Relaxed surfaces of ZnBeTe2 (I-42d)

Miller indices refer to the conventional cell with roughly a = 5.9 Å, c = 11.7 Å. A slab's termination, or an adsorbate's site, needn't be the most stable one. Unless it was free, the lattice is the bulk crystal's, which may come from another functional.

A (110) slab with CO added as an adsorbate (4 Be, 1 C, 1 O, 8 Te and 4 Zn atoms), relaxed in r2SCAN+rVV10 with the first 8 atoms held:
18
Lattice="7.1473 0 0 -2.3221 6.7596 0 0 0 20.7049" pbc="T T F"
Te 2.547 5.984 5.695
Te -0.071 2.442 5.888
Be 6.899 0.145 6.507
Zn 2.174 3.564 6.488
Zn 1.394 6.679 7.947
Be -1.052 3.296 7.956
Te -1.089 5.767 7.987
Te 3.767 2.54 8.235
Te 0.191 2.545 9.98
Be 2.527 3.301 10.24
Te 2.482 5.772 10.198
Zn -2.177 6.676 10.246
Zn 5.754 3.581 11.735
Be 3.523 0.052 11.995
Te 3.496 2.486 12.321
Te -1.052 6.007 12.509
C 2.03 6.299 13.432
O 2.52 5.986 14.4

A (110) slab with CO added as an adsorbate (4 Be, 1 C, 1 O, 8 Te and 4 Zn atoms), relaxed in r2SCAN+rVV10 with the first 8 atoms held:
18
Lattice="7.1473 0 0 -2.3221 6.7596 0 0 0 20.7049" pbc="T T F"
Te 2.547 5.984 5.695
Te -0.071 2.442 5.888
Be 6.899 0.145 6.507
Zn 2.174 3.564 6.488
Zn 1.394 6.679 7.947
Be -1.052 3.296 7.956
Te -1.089 5.767 7.987
Te 3.767 2.54 8.235
Te 0.183 2.545 9.964
Be 2.518 3.295 10.234
Te 2.483 5.767 10.225
Zn -2.18 6.679 10.239
Be 3.319 0.14 11.71
Zn 5.915 3.413 11.951
Te 3.501 2.443 12.299
Te -1.039 5.971 12.49
C -0.285 2.665 13.714
O 0.032 2.449 14.772

A (110) slab with CO added as an adsorbate (4 Be, 1 C, 1 O, 8 Te and 4 Zn atoms), relaxed in r2SCAN+rVV10 with the first 8 atoms held:
18
Lattice="7.1473 0 0 -2.3221 6.7596 0 0 0 20.7049" pbc="T T F"
Te 2.547 5.984 5.695
Te -0.071 2.442 5.888
Be 6.899 0.145 6.507
Zn 2.174 3.564 6.488
Zn 1.394 6.679 7.947
Be -1.052 3.296 7.956
Te -1.089 5.767 7.987
Te 3.767 2.54 8.235
Te 0.193 2.54 9.968
Be 2.519 3.296 10.247
Te 2.486 5.767 10.218
Zn -2.179 6.681 10.253
Be 3.328 0.144 11.699
Zn 5.769 3.541 11.747
Te 3.503 2.442 12.313
Te -1.024 5.978 12.496
O -0.154 2.542 14.09
C 0.212 1.932 14.967

A (110) slab (4 Be, 8 Te and 4 Zn atoms), relaxed in r2SCAN+rVV10 with the first 8 atoms held:
16
Lattice="7.1473 0 0 -2.3221 6.7596 0 0 0 20.7049" pbc="T T F"
Te 2.547 5.984 5.695
Te -0.071 2.442 5.888
Be 6.899 0.145 6.507
Zn 2.174 3.564 6.488
Zn 1.394 6.679 7.947
Be -1.052 3.296 7.956
Te -1.089 5.767 7.987
Te 3.767 2.54 8.235
Te 0.194 2.539 9.968
Be 2.521 3.298 10.246
Te 2.484 5.768 10.216
Zn -2.18 6.677 10.258
Be 3.328 0.145 11.7
Zn 5.752 3.563 11.721
Te 3.504 2.443 12.313
Te -1.026 5.985 12.508
